Relaxed structures from a DFT study of atomic N adsorbed on bare α-quartz SiO2(0001), closed by siloxane bridges

They can include metastable forms and reference structures, such as a clean host or a free molecule. Learned potentials proposed many of the starting structures, and made any amorphous part.

A slab (H14NO77Si35, net moment 3 μB), relaxed in r2SCAN+rVV10 with the first 56 atoms held:
127
Lattice="12.8783 0 0 -6.4392 11.153 0 0 0 25" pbc="T T F"
O 4.898 0.035 5
H 0.004 0.703 5.009
O 0.299 1.628 5
H 8.283 2.296 5.009
O 8.578 3.221 5
H 3.683 3.89 5.009
O 3.978 4.815 5
H -0.916 5.483 5.009
O -0.621 6.408 5
H 7.363 7.076 5.009
O 7.658 8.001 5
H 2.764 8.669 5.009
O 3.058 9.595 5
H -1.836 10.263 5.009
H 6.634 0.006 5.192
H 2.035 1.599 5.192
H 10.314 3.192 5.192
H 5.714 4.786 5.192
H 1.115 6.379 5.192
H -3.485 7.972 5.192
H 4.794 9.565 5.192
O 7.541 0.274 5.441
O 2.942 1.867 5.441
O -1.658 3.46 5.441
O 6.621 5.053 5.441
O 2.022 6.647 5.441
O -2.578 8.24 5.441
O 5.701 9.833 5.441
Si 4.106 0.968 6.098
Si -0.493 2.562 6.098
Si 7.786 4.155 6.098
Si 3.187 5.748 6.098
Si -1.413 7.341 6.098
Si 6.866 8.935 6.098
Si 2.267 10.528 6.098
O 9.677 0.513 6.697
O 5.077 2.107 6.697
O 0.478 3.7 6.697
O 8.757 5.293 6.697
O 4.157 6.887 6.697
O -0.442 8.48 6.697
O -5.042 10.073 6.697
O -0.869 1.538 7.291
O 7.41 3.131 7.291
O 2.81 4.724 7.291
O -1.789 6.317 7.291
O 6.49 7.911 7.291
O 1.891 9.504 7.291
O -2.709 11.097 7.291
Si 10.744 0.739 7.89
Si 6.144 2.333 7.89
Si 1.545 3.926 7.89
Si -3.054 5.519 7.89
Si 5.224 7.113 7.89
Si 0.625 8.706 7.89
Si -3.974 10.299 7.89
O 6.545 0.881 8.456
O 1.944 2.473 8.456
O 10.225 4.067 8.457
O 5.623 5.66 8.456
O 1.024 7.253 8.457
O -3.575 8.846 8.455
O 4.705 10.44 8.457
O 10.154 1.574 9.134
O 5.554 3.168 9.134
O 0.955 4.761 9.134
O -3.646 6.353 9.133
O 4.634 7.948 9.134
O 0.035 9.541 9.134
O -4.564 11.134 9.134
Si 1.862 1.481 9.718
Si 10.141 3.074 9.718
Si 5.541 4.668 9.718
Si 0.942 6.261 9.719
Si -3.659 7.854 9.717
Si 4.622 9.448 9.719
Si 0.023 11.042 9.718
O 7.705 0.243 10.689
O 0.549 1.586 10.668
O 3.105 1.839 10.688
O 8.829 3.18 10.668
O -1.494 3.429 10.689
O 4.229 4.773 10.668
O 6.785 5.024 10.688
O -0.37 6.366 10.668
O 2.185 6.617 10.689
O 7.907 7.96 10.666
O -2.415 8.207 10.687
O 3.309 9.554 10.668
O 5.865 9.804 10.689
O -1.29 11.15 10.666
Si 7.83 0.319 12.304
Si 0.507 1.433 12.293
Si 3.232 1.913 12.303
Si 8.786 3.027 12.293
Si -1.368 3.505 12.304
Si 4.187 4.62 12.293
Si 6.911 5.099 12.303
Si -0.413 6.213 12.294
Si 2.312 6.692 12.304
Si 7.866 7.807 12.291
Si -2.287 8.285 12.301
Si 3.267 9.4 12.293
Si 5.991 9.879 12.305
Si -1.333 10.994 12.29
O 8.861 1.476 12.708
O 4.263 3.069 12.708
O -0.337 4.662 12.708
O 7.943 6.256 12.706
O 3.343 7.849 12.708
O -1.253 9.441 12.699
O -5.856 11.035 12.709
O 3.759 0.495 12.851
O 6.376 0.598 12.934
O -0.839 2.089 12.855
O 1.778 2.192 12.934
O 7.439 3.683 12.854
O 10.057 3.785 12.934
O 2.84 5.276 12.855
O 5.458 5.379 12.934
O -1.759 6.87 12.855
O 0.858 6.971 12.934
O 6.52 8.462 12.854
O -3.741 8.566 12.931
O 1.92 10.056 12.855
O 4.537 10.158 12.935
N -2.522 9.974 15.605

A slab (H14NO77Si35, net moment 3 μB), relaxed in r2SCAN+rVV10 with the first 56 atoms held:
127
Lattice="12.8783 0 0 -6.4392 11.153 0 0 0 25" pbc="T T F"
O 4.898 0.035 5
H 0.004 0.703 5.009
O 0.299 1.628 5
H 8.283 2.296 5.009
O 8.578 3.221 5
H 3.683 3.89 5.009
O 3.978 4.815 5
H -0.916 5.483 5.009
O -0.621 6.408 5
H 7.363 7.076 5.009
O 7.658 8.001 5
H 2.764 8.669 5.009
O 3.058 9.595 5
H -1.836 10.263 5.009
H 6.634 0.006 5.192
H 2.035 1.599 5.192
H 10.314 3.192 5.192
H 5.714 4.786 5.192
H 1.115 6.379 5.192
H -3.485 7.972 5.192
H 4.794 9.565 5.192
O 7.541 0.274 5.441
O 2.942 1.867 5.441
O -1.658 3.46 5.441
O 6.621 5.053 5.441
O 2.022 6.647 5.441
O -2.578 8.24 5.441
O 5.701 9.833 5.441
Si 4.106 0.968 6.098
Si -0.493 2.562 6.098
Si 7.786 4.155 6.098
Si 3.187 5.748 6.098
Si -1.413 7.341 6.098
Si 6.866 8.935 6.098
Si 2.267 10.528 6.098
O 9.677 0.513 6.697
O 5.077 2.107 6.697
O 0.478 3.7 6.697
O 8.757 5.293 6.697
O 4.157 6.887 6.697
O -0.442 8.48 6.697
O -5.042 10.073 6.697
O -0.869 1.538 7.291
O 7.41 3.131 7.291
O 2.81 4.724 7.291
O -1.789 6.317 7.291
O 6.49 7.911 7.291
O 1.891 9.504 7.291
O -2.709 11.097 7.291
Si 10.744 0.739 7.89
Si 6.144 2.333 7.89
Si 1.545 3.926 7.89
Si -3.054 5.519 7.89
Si 5.224 7.113 7.89
Si 0.625 8.706 7.89
Si -3.974 10.299 7.89
O 6.544 0.881 8.457
O 1.944 2.473 8.457
O 10.224 4.067 8.457
O 5.623 5.66 8.456
O 1.025 7.254 8.457
O -3.573 8.847 8.456
O 4.704 10.439 8.456
O 10.154 1.574 9.134
O 5.552 3.167 9.133
O 0.955 4.761 9.134
O -3.644 6.354 9.134
O 4.634 7.947 9.134
O 0.035 9.541 9.134
O -4.564 11.134 9.134
Si 1.862 1.481 9.718
Si 10.141 3.074 9.719
Si 5.54 4.668 9.717
Si 0.942 6.261 9.719
Si -3.656 7.855 9.717
Si 4.621 9.448 9.718
Si 0.022 11.041 9.719
O 7.705 0.243 10.689
O 0.55 1.586 10.668
O 3.106 1.837 10.689
O 8.829 3.179 10.669
O -1.494 3.429 10.689
O 4.228 4.774 10.667
O 6.784 5.02 10.687
O -0.37 6.366 10.668
O 2.185 6.617 10.689
O 7.909 7.963 10.665
O -2.414 8.209 10.689
O 3.309 9.553 10.668
O 5.864 9.805 10.688
O -1.29 11.146 10.668
Si 7.831 0.319 12.304
Si 0.508 1.433 12.293
Si 3.232 1.913 12.304
Si 8.786 3.027 12.294
Si -1.367 3.505 12.304
Si 4.187 4.621 12.292
Si 6.912 5.098 12.301
Si -0.413 6.213 12.293
Si 2.312 6.692 12.305
Si 7.866 7.807 12.29
Si -2.288 8.285 12.304
Si 3.267 9.4 12.293
Si 5.991 9.879 12.303
Si -1.333 10.993 12.293
O 8.862 1.475 12.708
O 4.264 3.069 12.707
O -0.336 4.662 12.708
O 7.946 6.254 12.698
O 3.343 7.848 12.708
O -1.257 9.442 12.708
O -5.855 11.035 12.708
O 3.76 0.496 12.855
O 6.377 0.598 12.934
O -0.839 2.089 12.855
O 1.778 2.192 12.934
O 7.44 3.683 12.855
O 10.057 3.785 12.935
O 2.84 5.276 12.855
O 5.458 5.38 12.931
O -1.76 6.869 12.855
O 0.858 6.971 12.934
O 6.518 8.461 12.851
O -3.742 8.565 12.934
O 1.92 10.055 12.855
O 4.538 10.158 12.934
N 6.709 6.789 15.616
